Relaxed point defects in Mg3Sn3Al2Ga8P16 (Pmn21)

Each is one defect in a periodic cell, named by the atoms that it adds and removes. Nearby atoms may have rearranged, and its site needn't be the most stable one. Unless it was free, the lattice is the bulk crystal's, which may come from another functional.

P in place of one Mg atom (Al8Ga32Mg11P65Sn12, charge +3), relaxed in r2SCAN:
128
Lattice="-7.889 0 6.493 -7.889 0 -6.493 0 -27.4649 0" pbc="T T T"
Ga -7.888 -14.901 -6.486
Mg -7.891 -1.126 -6.486
P -7.888 -8.201 -4.202
P -9.884 -25.033 -4.139
P -5.895 -25.033 -4.139
P -9.895 -18.09 -4.111
P -5.882 -18.09 -4.111
P -7.888 -14.828 -4.073
P -9.85 -11.58 -4.077
P -5.927 -11.581 -4.076
P -9.89 -4.522 -4.107
P -5.891 -4.522 -4.108
P -7.889 -21.7 -3.978
P -7.891 -1.182 -3.964
Ga -9.964 -9.393 -3.319
Ga -5.813 -9.394 -3.317
Sn -7.89 -5.696 -3.294
Sn -7.89 -26.206 -3.248
Ga -9.854 -22.845 -3.242
Ga -5.925 -22.845 -3.242
Mg -11.834 -19.388 -3.236
Mg -3.943 -19.388 -3.236
Sn -7.889 -19.288 -3.232
Ga -9.848 -15.917 -3.241
Ga -5.929 -15.917 -3.241
Ga -7.889 -12.656 -3.22
Mg -3.937 -5.776 -3.241
Al -9.838 -2.303 -3.232
Al -5.944 -2.303 -3.233
P -13.81 -22.925 -0.885
P -9.862 -22.933 -0.884
P -5.917 -22.933 -0.884
P -1.969 -22.926 -0.885
P -9.884 -9.361 -0.94
P -5.894 -9.362 -0.939
P -13.867 -2.497 -0.888
P -1.914 -2.497 -0.888
P -9.85 -2.431 -0.871
P -5.932 -2.43 -0.872
P -13.795 -15.921 -0.835
P -9.875 -15.889 -0.836
P -5.901 -15.89 -0.836
P -1.982 -15.921 -0.834
P -11.86 -12.584 -0.829
P -7.889 -12.607 -0.818
P -3.918 -12.584 -0.829
P -13.996 -9.258 -0.785
P -1.784 -9.26 -0.786
P -7.891 -5.728 -0.777
P -11.847 -26.296 -0.729
P -3.932 -26.296 -0.729
P -7.89 -26.178 -0.74
P -11.831 -19.255 -0.726
P -3.946 -19.255 -0.726
P -7.888 -19.214 -0.721
P -11.817 -5.74 -0.734
P -3.964 -5.738 -0.734
Mg -7.889 -8.117 -0.073
Al -13.799 -25.111 -0.007
Al -9.877 -25.12 -0.004
Al -5.902 -25.12 -0.004
Al -1.98 -25.111 -0.007
Sn -11.833 -21.691 0.004
Mg -7.889 -21.658 -0.014
Sn -3.945 -21.692 0.004
Ga -13.812 -18.149 0.015
Ga -9.857 -18.129 0.013
Ga -5.92 -18.129 0.013
Ga -1.964 -18.149 0.015
Ga -7.888 -14.865 0.01
Ga -11.849 -14.842 0.004
Ga -3.927 -14.843 0.005
Ga -13.855 -11.616 0.041
Ga -9.874 -11.554 -0.006
Ga -5.904 -11.556 -0.005
Ga -1.922 -11.617 0.041
Sn -11.811 -8.095 0.036
Sn -3.967 -8.093 0.035
Ga -9.839 -4.594 0
Ga -5.944 -4.593 0
Sn -11.861 -1.232 0.011
Sn -3.921 -1.233 0.011
Mg -7.891 -1.111 0.004
Ga -13.741 -4.637 0.055
Ga -2.039 -4.637 0.057
P -9.883 -25.035 2.355
P -5.897 -25.035 2.355
P -9.893 -18.091 2.38
P -5.885 -18.092 2.38
P -11.829 -14.844 2.419
P -7.889 -14.828 2.419
P -3.947 -14.845 2.42
P -9.849 -11.535 2.427
P -5.927 -11.534 2.427
P -7.89 -8.216 2.444
P -9.856 -4.555 2.375
P -5.925 -4.555 2.374
P -11.833 -21.782 2.513
P -3.946 -21.782 2.513
P -7.889 -21.702 2.506
P -11.79 -8.199 2.543
P -3.989 -8.199 2.543
P -11.829 -1.311 2.525
P -3.954 -1.311 2.526
P -7.891 -1.187 2.526
Mg -11.832 -26.31 3.239
Mg -3.948 -26.31 3.239
Sn -7.89 -26.213 3.245
Ga -9.851 -22.845 3.249
Ga -5.928 -22.845 3.249
Ga -11.816 -12.648 3.248
Ga -7.888 -12.646 3.229
Ga -3.96 -12.649 3.247
Ga -9.808 -9.328 3.213
Ga -5.971 -9.328 3.213
Sn -7.89 -5.826 3.191
Al -9.825 -2.34 3.24
Al -5.958 -2.339 3.24
Sn -7.889 -19.295 3.26
Ga -9.844 -15.922 3.251
Ga -5.933 -15.922 3.251
Mg -3.955 -5.776 3.252
P -7.888 -12.647 5.647
P -7.89 -26.188 5.755
P -7.889 -19.236 5.774
P -7.889 -5.934 5.818
Mg -7.889 -21.664 6.489
P -7.891 -8.106 6.489

P in place of one Mg atom (Al8Ga32Mg11P65Sn12, charge +1), relaxed in r2SCAN:
128
Lattice="-7.889 0 6.493 -7.889 0 -6.493 0 -27.4649 0" pbc="T T T"
Ga -7.885 -14.909 -6.452
P -7.884 -8.336 -6.427
P -9.88 -25.025 -4.159
P -5.905 -25.024 -4.159
P -9.895 -4.515 -4.186
P -5.891 -4.515 -4.186
P -9.893 -18.1 -4.093
P -5.881 -18.1 -4.093
P -7.887 -8.378 -4.13
P -7.891 -21.699 -3.983
P -7.885 -14.835 -4.036
P -9.863 -11.611 -4.021
P -5.91 -11.611 -4.023
P -7.893 -1.18 -4.024
Sn -7.893 -5.775 -3.425
Sn -7.893 -26.23 -3.28
Al -9.843 -2.322 -3.296
Al -5.944 -2.322 -3.296
Ga -9.852 -22.85 -3.249
Ga -5.93 -22.849 -3.25
Mg -11.834 -19.393 -3.224
Mg -3.941 -19.393 -3.223
Sn -7.888 -19.296 -3.219
Ga -9.844 -15.923 -3.213
Ga -5.926 -15.924 -3.214
Ga -11.855 -12.659 -3.198
Ga -7.886 -12.652 -3.173
Ga -3.917 -12.658 -3.199
Ga -9.944 -9.408 -3.241
Ga -5.829 -9.408 -3.241
P -13.805 -2.366 -0.954
P -1.983 -2.364 -0.954
P -13.811 -22.914 -0.89
P -9.849 -22.908 -0.891
P -5.933 -22.907 -0.892
P -1.971 -22.914 -0.89
P -9.896 -9.357 -0.861
P -5.878 -9.357 -0.861
P -7.892 -5.736 -0.874
P -9.845 -2.43 -0.939
P -5.942 -2.429 -0.939
P -11.825 -26.234 -0.762
P -7.893 -26.174 -0.767
P -3.961 -26.233 -0.761
P -13.791 -15.941 -0.804
P -9.859 -15.92 -0.807
P -5.91 -15.92 -0.808
P -1.98 -15.941 -0.803
P -11.829 -12.653 -0.783
P -3.942 -12.653 -0.784
P -7.887 -12.603 -0.768
P -11.871 -5.734 -0.762
P -3.915 -5.734 -0.763
P -11.826 -19.259 -0.713
P -3.948 -19.258 -0.712
P -7.887 -19.237 -0.708
P -13.978 -9.444 -0.724
P -1.793 -9.44 -0.722
Ga -9.856 -4.619 -0.078
Ga -5.929 -4.619 -0.078
Sn -11.818 -1.178 -0.053
Sn -3.97 -1.177 -0.053
Mg -7.894 -1.136 -0.052
Al -13.794 -25.106 -0.028
Al -9.869 -25.099 -0.027
Al -5.917 -25.098 -0.027
Al -1.991 -25.106 -0.028
Sn -11.831 -21.692 0.002
Mg -7.891 -21.653 0.001
Sn -3.95 -21.692 0.001
Ga -13.81 -18.157 0.032
Ga -1.962 -18.158 0.032
Ga -9.843 -18.141 0.031
Ga -5.929 -18.14 0.029
Ga -11.827 -14.875 0.035
Ga -7.885 -14.856 0.037
Ga -3.942 -14.874 0.035
Ga -9.883 -11.55 0.048
Ga -5.889 -11.551 0.046
Mg -7.887 -8.086 0.006
Ga -13.801 -4.508 -0.047
Ga -1.989 -4.505 -0.047
Ga -13.812 -11.678 0.086
Ga -1.961 -11.676 0.087
Sn -11.884 -8.109 0.054
Sn -3.891 -8.108 0.056
P -9.878 -25.028 2.335
P -5.907 -25.028 2.335
P -9.87 -4.527 2.288
P -5.914 -4.527 2.288
P -9.888 -18.103 2.398
P -5.887 -18.103 2.397
P -7.886 -14.834 2.448
P -11.834 -21.783 2.511
P -3.948 -21.784 2.511
P -7.891 -21.705 2.515
P -11.819 -14.864 2.452
P -3.953 -14.865 2.452
P -9.843 -11.53 2.474
P -5.929 -11.531 2.473
P -7.888 -8.134 2.543
P -11.844 -1.27 2.459
P -3.942 -1.271 2.459
P -7.893 -1.187 2.468
P -11.806 -8.217 2.578
P -3.968 -8.218 2.579
Mg -11.838 -26.306 3.209
Mg -3.948 -26.307 3.209
Sn -7.893 -26.238 3.215
Ga -9.854 -22.855 3.245
Ga -5.928 -22.855 3.245
Mg -11.824 -5.766 3.216
Mg -3.96 -5.766 3.217
Al -9.857 -2.327 3.174
Al -5.929 -2.327 3.174
Sn -7.888 -19.303 3.275
Ga -9.836 -15.93 3.281
Ga -5.937 -15.931 3.28
Ga -7.886 -12.643 3.273
Ga -9.793 -9.308 3.289
Ga -5.982 -9.309 3.287
Sn -7.892 -5.66 3.268
P -7.893 -26.163 5.726
P -7.887 -12.684 5.697
P -7.897 -5.531 5.736
P -7.886 -19.245 5.787
Mg -7.893 -1.123 6.437
Mg -7.891 -21.666 6.488

P in place of one Mg atom (Al8Ga32Mg11P65Sn12, charge +2, atomic moments summing to 0.5 μB), loosely relaxed in r2SCAN:
128
Lattice="-7.889 0 6.493 -7.889 0 -6.493 0 -27.4649 0" pbc="T T T"
Ga -7.887 -14.901 -6.45
P -7.887 -8.211 -6.449
P -9.882 -25.028 -4.159
P -5.901 -25.028 -4.159
P -9.889 -4.525 -4.16
P -5.892 -4.525 -4.159
P -9.894 -18.093 -4.093
P -5.883 -18.093 -4.093
P -7.889 -8.288 -4.14
P -7.891 -21.699 -3.982
P -7.887 -14.829 -4.037
P -9.859 -11.598 -4.034
P -5.917 -11.599 -4.034
P -7.891 -1.181 -4.009
Sn -7.89 -5.737 -3.357
Sn -7.891 -26.22 -3.277
Ga -5.928 -22.848 -3.25
Ga -9.949 -9.401 -3.267
Ga -5.828 -9.402 -3.267
Al -9.839 -2.317 -3.283
Al -5.944 -2.316 -3.282
Ga -9.853 -22.849 -3.25
Mg -11.833 -19.392 -3.225
Mg -3.944 -19.392 -3.225
Sn -7.888 -19.292 -3.219
Ga -9.846 -15.918 -3.212
Ga -5.928 -15.918 -3.212
Ga -11.857 -12.653 -3.209
Ga -7.888 -12.651 -3.178
Ga -3.918 -12.654 -3.208
P -13.811 -22.919 -0.893
P -9.855 -22.922 -0.892
P -5.925 -22.921 -0.893
P -1.97 -22.919 -0.893
P -9.891 -9.362 -0.89
P -5.885 -9.363 -0.89
P -13.84 -2.433 -0.938
P -9.847 -2.432 -0.924
P -5.937 -2.432 -0.923
P -1.944 -2.432 -0.937
P -11.838 -26.27 -0.757
P -3.945 -26.269 -0.756
P -7.891 -26.176 -0.767
P -13.797 -15.932 -0.806
P -9.871 -15.903 -0.807
P -5.903 -15.903 -0.807
P -1.977 -15.931 -0.806
P -11.85 -12.621 -0.793
P -7.888 -12.603 -0.775
P -3.926 -12.62 -0.793
P -11.844 -5.742 -0.753
P -7.892 -5.734 -0.829
P -3.939 -5.741 -0.753
P -11.829 -19.256 -0.714
P -3.947 -19.256 -0.713
P -7.888 -19.226 -0.708
P -13.984 -9.354 -0.74
P -1.791 -9.352 -0.74
Ga -9.849 -4.606 -0.054
Ga -5.935 -4.606 -0.052
Al -13.796 -25.109 -0.028
Al -9.875 -25.113 -0.027
Al -5.907 -25.112 -0.027
Al -1.986 -25.109 -0.028
Sn -11.832 -21.692 -0.002
Mg -7.89 -21.657 -0.008
Sn -3.948 -21.692 -0.002
Ga -13.813 -18.154 0.032
Ga -1.963 -18.153 0.033
Ga -9.85 -18.134 0.03
Ga -5.925 -18.133 0.03
Ga -11.845 -14.858 0.035
Ga -7.887 -14.86 0.034
Ga -3.929 -14.858 0.036
Ga -9.884 -11.554 0.034
Ga -5.892 -11.554 0.034
Mg -7.888 -8.104 -0.031
Ga -13.774 -4.577 -0.01
Ga -2.009 -4.577 -0.012
Sn -11.841 -1.213 -0.039
Sn -3.943 -1.212 -0.039
Mg -7.892 -1.126 -0.042
Ga -13.835 -11.643 0.079
Ga -1.939 -11.642 0.079
Sn -11.847 -8.104 0.053
Sn -3.93 -8.103 0.053
P -9.882 -25.031 2.334
P -5.901 -25.031 2.334
P -9.867 -4.535 2.313
P -5.914 -4.535 2.315
P -9.892 -18.096 2.398
P -5.885 -18.096 2.398
P -7.887 -14.831 2.443
P -11.834 -21.783 2.507
P -3.946 -21.783 2.507
P -7.89 -21.703 2.51
P -11.822 -14.856 2.451
P -3.952 -14.856 2.451
P -9.845 -11.529 2.462
P -5.931 -11.529 2.462
P -7.888 -8.176 2.497
P -11.839 -1.29 2.474
P -3.944 -1.29 2.473
P -7.891 -1.184 2.48
P -11.801 -8.212 2.569
P -3.976 -8.212 2.569
Mg -11.836 -26.31 3.212
Mg -3.947 -26.31 3.211
Sn -7.891 -26.226 3.215
Ga -9.853 -22.851 3.242
Ga -5.928 -22.851 3.242
Mg -11.823 -5.771 3.228
Mg -3.957 -5.771 3.228
Sn -7.891 -5.74 3.199
Al -9.841 -2.33 3.189
Al -5.941 -2.33 3.19
Sn -7.889 -19.298 3.273
Ga -9.837 -15.926 3.28
Ga -5.938 -15.926 3.28
Ga -7.888 -12.645 3.262
Ga -9.8 -9.315 3.265
Ga -5.977 -9.315 3.265
P -7.891 -26.172 5.725
P -7.887 -12.665 5.684
P -7.892 -5.685 5.732
P -7.888 -19.241 5.785
Mg -7.89 -21.666 6.488
Mg -7.891 -1.12 6.453

P in place of one Ga atom (Al8Ga31Mg12P65Sn12, charge +1, atomic moments summing to 0.5 μB), loosely relaxed in r2SCAN:
128
Lattice="-7.889 0 6.493 -7.889 0 -6.493 0 -27.4649 0" pbc="T T T"
Mg -7.886 -21.653 -6.471
Mg -7.888 -8.087 -6.487
P -9.902 -25.06 -4.135
P -5.923 -24.892 -4.073
P -9.884 -18.12 -4.12
P -5.877 -18.108 -4.124
P -7.886 -14.83 -4.082
P -9.853 -11.548 -4.087
P -5.923 -11.548 -4.087
P -9.856 -4.521 -4.125
P -5.909 -4.536 -4.125
P -7.888 -8.204 -3.974
P -7.866 -1.174 -3.974
P -7.919 -21.78 -3.923
P -5.944 -22.814 -3.27
Ga -9.842 -15.908 -3.251
Ga -7.888 -12.618 -3.253
Mg -11.824 -5.803 -3.253
Sn -7.923 -26.236 -3.215
Ga -9.938 -22.892 -3.244
Mg -11.832 -19.392 -3.239
Sn -7.873 -19.283 -3.222
Ga -5.929 -15.904 -3.25
Ga -9.873 -9.335 -3.24
Ga -5.902 -9.335 -3.24
Sn -7.887 -5.778 -3.242
Al -5.92 -2.352 -3.243
Al -9.842 -2.334 -3.247
P -5.927 -22.947 -1.019
P -13.822 -22.885 -0.902
P -9.882 -22.937 -0.885
P -1.942 -22.929 -0.883
P -13.836 -9.373 -0.871
P -9.828 -9.375 -0.872
P -5.948 -9.372 -0.871
P -1.939 -9.375 -0.872
P -13.825 -2.435 -0.884
P -9.853 -2.419 -0.884
P -5.935 -2.434 -0.882
P -1.958 -2.423 -0.881
P -13.799 -15.924 -0.841
P -9.866 -15.925 -0.841
P -5.91 -15.92 -0.842
P -1.978 -15.924 -0.841
P -11.833 -12.648 -0.835
P -7.888 -12.621 -0.837
P -3.943 -12.647 -0.835
P -11.864 -26.251 -0.683
P -3.942 -26.276 -0.733
P -7.908 -26.19 -0.715
P -11.83 -19.264 -0.716
P -7.883 -19.242 -0.719
P -3.947 -19.238 -0.747
P -11.831 -5.765 -0.734
P -3.942 -5.765 -0.732
P -7.89 -5.677 -0.73
Mg -7.91 -21.656 -0.068
Sn -3.921 -21.661 -0.073
Al -5.903 -25.155 -0.039
Al -9.891 -25.117 0.012
Al -1.993 -25.121 -0.009
Al -13.803 -25.047 -0.011
Sn -11.842 -21.681 0.007
Ga -13.823 -18.126 0.001
Ga -9.845 -18.124 0.009
Ga -5.93 -18.117 0.012
Ga -1.95 -18.126 0.003
Ga -11.833 -14.848 -0.007
Ga -7.889 -14.842 -0.005
Ga -3.943 -14.847 -0.007
Ga -13.79 -11.563 -0.003
Ga -9.876 -11.564 -0.003
Ga -5.9 -11.562 -0.003
Ga -1.987 -11.563 -0.003
Sn -11.831 -8.185 0.012
Sn -3.942 -8.185 0.013
Mg -7.889 -8.085 0.006
Ga -13.791 -4.623 0.007
Ga -9.876 -4.614 0.005
Ga -5.901 -4.624 0.009
Ga -1.984 -4.616 0.007
Sn -11.847 -1.228 0.006
Mg -7.891 -1.17 0.014
Sn -3.949 -1.235 0.008
P -5.9 -25.012 2.329
P -9.854 -25.043 2.371
P -9.891 -18.114 2.375
P -5.874 -18.093 2.378
P -11.832 -14.854 2.408
P -3.941 -14.855 2.408
P -7.891 -14.828 2.411
P -9.854 -11.549 2.406
P -5.922 -11.549 2.406
P -9.867 -4.527 2.367
P -5.91 -4.546 2.368
P -3.979 -21.782 2.453
P -7.863 -21.691 2.459
P -11.832 -8.222 2.525
P -7.891 -8.205 2.519
P -3.942 -8.221 2.526
P -11.841 -1.252 2.52
P -3.946 -1.275 2.521
P -7.882 -1.201 2.536
P -11.816 -21.87 2.56
Mg -11.82 -26.29 3.248
Sn -7.864 -26.257 3.248
Ga -5.942 -22.836 3.221
Mg -11.835 -19.4 3.242
Ga -9.849 -15.91 3.243
Ga -5.932 -15.897 3.243
Ga -11.833 -12.62 3.242
Ga -7.889 -12.618 3.24
Ga -3.941 -12.621 3.242
Mg -11.829 -5.806 3.241
Al -5.923 -2.364 3.248
Al -9.855 -2.341 3.25
Mg -3.977 -26.324 3.269
Ga -9.759 -22.871 3.25
Sn -7.877 -19.283 3.252
Ga -9.875 -9.336 3.253
Ga -5.903 -9.334 3.253
Sn -7.893 -5.779 3.25
P -7.888 -12.622 5.656
P -7.878 -26.163 5.777
P -7.888 -19.253 5.772
P -7.89 -5.68 5.763
Ga -7.888 -14.844 6.488
Mg -7.886 -1.146 6.484

Mg in place of one P atom (Al8Ga32Mg13P63Sn12, charge +1), loosely relaxed in r2SCAN:
128
Lattice="-7.889 0 6.493 -7.889 0 -6.493 0 -27.4649 0" pbc="T T T"
Mg -7.895 -21.486 -6.46
Mg -7.908 -8.094 -6.476
Mg -7.898 -1.186 -6.401
Mg -7.149 -24.219 -5.251
P -9.404 -25.048 -4.112
P -9.905 -18.074 -4.106
P -5.875 -18.075 -4.105
P -7.892 -14.816 -4.074
P -9.866 -11.544 -4.079
P -5.935 -11.548 -4.083
P -9.918 -4.602 -4.123
P -5.929 -4.595 -4.128
P -7.907 -8.221 -3.965
P -7.778 -21.693 -3.92
P -7.984 -1.307 -3.897
Mg -11.473 -26.387 -3.387
Ga -5.756 -23.063 -3.288
Al -5.987 -2.412 -3.276
Mg -4.318 -26.191 -3.227
Ga -9.726 -22.856 -3.199
Mg -11.813 -19.399 -3.226
Mg -3.938 -19.33 -3.194
Sn -7.888 -19.243 -3.237
Ga -9.852 -15.882 -3.243
Ga -5.931 -15.884 -3.242
Ga -7.899 -12.611 -3.247
Ga -3.953 -12.609 -3.244
Ga -9.893 -9.34 -3.227
Ga -5.919 -9.344 -3.233
Sn -7.923 -5.804 -3.235
Mg -3.973 -5.848 -3.236
Al -9.925 -2.439 -3.223
Sn -7.349 -26.458 -3.074
Al -13.572 -25.187 -1.308
P -13.861 -9.379 -0.865
P -9.845 -9.374 -0.861
P -5.968 -9.373 -0.866
P -1.957 -9.374 -0.863
P -9.882 -2.474 -0.861
P -13.861 -2.445 -0.869
P -5.958 -2.446 -0.899
P -1.961 -2.434 -0.875
P -11.63 -26.344 -0.83
P -5.82 -23 -0.848
P -13.776 -22.902 -0.775
P -9.802 -22.934 -0.84
P -1.87 -22.928 -0.823
P -13.792 -15.908 -0.835
P -9.87 -15.922 -0.835
P -5.906 -15.924 -0.833
P -1.986 -15.907 -0.836
P -11.839 -12.639 -0.829
P -7.898 -12.626 -0.832
P -3.956 -12.639 -0.829
P -3.907 -26.278 -0.651
P -11.826 -19.269 -0.712
P -7.883 -19.251 -0.72
P -3.932 -19.271 -0.688
P -11.86 -5.786 -0.734
P -3.971 -5.771 -0.724
P -7.917 -5.688 -0.722
P -7.812 -26.192 -0.546
Al -1.93 -25.132 0.008
Mg -7.792 -21.671 -0.043
Sn -3.889 -21.694 0.039
Ga -13.793 -18.099 0.027
Ga -9.839 -18.125 0.012
Ga -5.931 -18.129 0.018
Ga -1.969 -18.097 0.026
Ga -11.831 -14.837 0
Ga -7.89 -14.849 0.001
Ga -3.949 -14.836 0
Ga -0.002 -14.841 0.003
Ga -13.803 -11.568 0.003
Ga -9.882 -11.565 0.005
Ga -5.916 -11.562 0.002
Ga -1.997 -11.564 0.006
Sn -11.856 -8.2 0.018
Sn -3.964 -8.192 0.02
Mg -7.906 -8.091 0.015
Ga -9.911 -4.652 0.029
Ga -13.813 -4.649 0.01
Ga -5.931 -4.628 0.011
Ga -2.01 -4.634 0.012
Sn -11.862 -1.272 0.007
Sn -3.966 -1.28 -0.002
Mg -7.919 -1.194 0.01
Al -9.814 -25.101 0.052
Sn -11.733 -21.66 0.094
Al -5.825 -25.133 0.153
P -10.056 -25.019 2.418
P -9.895 -18.074 2.378
P -5.864 -18.102 2.387
P -11.836 -14.834 2.415
P -7.885 -14.825 2.418
P -3.949 -14.833 2.415
P -9.859 -11.549 2.414
P -5.94 -11.542 2.41
P -9.924 -4.542 2.383
P -5.952 -4.54 2.374
P -7.873 -21.671 2.502
P -11.848 -8.245 2.527
P -7.912 -8.201 2.525
P -3.967 -8.241 2.528
P -7.958 -1.257 2.537
P -3.99 -1.315 2.507
P -11.919 -1.205 2.525
P -5.89 -25.062 2.638
P -3.852 -21.835 2.554
P -11.75 -21.727 2.6
Sn -8.064 -26.325 3.21
Ga -9.848 -15.881 3.248
Ga -5.924 -15.896 3.25
Ga -7.894 -12.619 3.246
Ga -3.958 -12.606 3.249
Mg -3.999 -5.842 3.245
Ga -9.797 -22.832 3.293
Ga -5.931 -22.72 3.287
Sn -7.89 -19.239 3.253
Ga -9.888 -9.342 3.263
Ga -5.926 -9.336 3.26
Sn -7.932 -5.778 3.257
Al -9.949 -2.353 3.259
Al -5.975 -2.366 3.267
P -7.9 -12.622 5.66
P -7.773 -26.195 5.775
P -7.879 -19.159 5.76
P -7.916 -5.69 5.766

Mg in place of one P atom (Al8Ga32Mg13P63Sn12, charge +3), loosely relaxed in r2SCAN:
128
Lattice="-7.889 0 6.493 -7.889 0 -6.493 0 -27.4649 0" pbc="T T T"
Mg -7.89 -8.101 -6.49
Mg -7.876 -1.202 -6.398
Mg -7.61 -24.019 -5.479
P -9.604 -25.061 -4.117
P -9.903 -18.102 -4.124
P -5.848 -18.082 -4.12
P -7.885 -14.823 -4.089
P -9.85 -11.546 -4.095
P -5.924 -11.546 -4.096
P -5.907 -4.569 -4.133
P -9.843 -4.521 -4.127
P -7.891 -21.774 -3.969
P -7.89 -8.215 -3.983
P -7.877 -1.157 -3.891
Mg -11.602 -26.426 -3.32
Ga -9.842 -15.872 -3.251
Ga -7.887 -12.604 -3.255
Al -5.946 -2.402 -3.257
Mg -4.168 -26.328 -3.23
Sn -7.43 -26.218 -3.161
Ga -9.881 -22.897 -3.164
Mg -11.834 -19.365 -3.208
Mg -3.933 -19.367 -3.214
Sn -7.866 -19.186 -3.243
Ga -5.921 -15.86 -3.25
Ga -9.875 -9.335 -3.244
Ga -5.904 -9.337 -3.244
Sn -7.887 -5.805 -3.243
Mg -3.95 -5.841 -3.242
Al -9.849 -2.36 -3.22
Ga -5.928 -22.646 -2.985
Al -13.645 -25.214 -1.214
P -9.864 -15.914 -0.85
P -1.989 -15.884 -0.851
P -13.839 -9.373 -0.88
P -9.826 -9.373 -0.881
P -5.948 -9.369 -0.88
P -1.938 -9.375 -0.881
P -13.854 -2.457 -0.877
P -9.851 -2.464 -0.868
P -5.956 -2.473 -0.893
P -1.935 -2.428 -0.881
P -11.698 -26.349 -0.774
P -1.913 -22.966 -0.762
P -13.838 -22.908 -0.763
P -9.857 -22.927 -0.816
P -13.782 -15.884 -0.85
P -5.902 -15.915 -0.849
P -11.825 -12.628 -0.843
P -7.886 -12.619 -0.843
P -3.948 -12.628 -0.841
P -4.018 -26.326 -0.673
P -5.893 -22.956 -0.688
P -11.836 -19.256 -0.699
P -3.925 -19.262 -0.709
P -7.877 -19.25 -0.739
P -11.835 -5.782 -0.745
P -3.942 -5.772 -0.728
P -7.895 -5.699 -0.733
P -7.852 -26.16 -0.621
Al -2.085 -25.208 -0.015
Al -9.86 -25.105 0.041
Mg -7.902 -21.621 0.041
Ga -13.789 -18.052 0.016
Ga -9.834 -18.102 -0.003
Ga -5.924 -18.106 0.001
Ga -1.972 -18.056 0.007
Ga -11.822 -14.814 -0.013
Ga -7.884 -14.831 -0.008
Ga -3.949 -14.815 -0.012
Ga -13.788 -11.556 -0.007
Ga -9.869 -11.554 -0.006
Ga -5.904 -11.552 -0.007
Ga -1.986 -11.557 -0.007
Sn -11.833 -8.203 0.009
Sn -3.94 -8.2 0.012
Mg -7.889 -8.102 0.006
Ga -13.793 -4.669 0.005
Ga -9.882 -4.665 0.012
Ga -5.91 -4.663 0.009
Ga -1.984 -4.64 0.009
Sn -11.853 -1.319 0
Sn -3.965 -1.341 0.003
Mg -7.897 -1.183 -0.019
Sn -11.806 -21.646 0.065
Sn -3.901 -21.642 0.089
Al -5.89 -25.172 0.185
P -10.04 -25.025 2.414
P -9.91 -18.082 2.361
P -5.862 -18.088 2.365
P -11.83 -14.83 2.397
P -7.887 -14.82 2.405
P -3.939 -14.842 2.398
P -9.85 -11.548 2.399
P -5.92 -11.546 2.399
P -9.885 -4.559 2.368
P -5.926 -4.557 2.366
P -11.833 -8.238 2.516
P -7.891 -8.216 2.513
P -3.94 -8.221 2.52
P -11.871 -1.258 2.514
P -7.919 -1.272 2.512
P -3.96 -1.327 2.505
P -5.941 -25.07 2.647
P -11.843 -21.843 2.595
P -3.954 -21.808 2.6
P -7.948 -21.654 2.564
Sn -8.075 -26.369 3.217
Sn -7.89 -19.189 3.243
Ga -9.853 -15.867 3.236
Ga -5.924 -15.872 3.235
Ga -11.833 -12.593 3.241
Ga -7.886 -12.604 3.239
Ga -3.937 -12.599 3.24
Ga -9.876 -9.34 3.25
Mg -3.934 -5.808 3.23
Ga -9.827 -22.867 3.349
Ga -6.016 -22.755 3.286
Ga -5.899 -9.331 3.251
Sn -7.902 -5.805 3.252
Al -9.896 -2.39 3.252
Al -5.939 -2.396 3.262
P -7.878 -19.093 5.743
P -7.886 -12.613 5.651
P -7.869 -26.192 5.784
P -7.897 -5.692 5.759
Mg -7.921 -21.404 6.406
Ga -7.886 -14.822 6.484
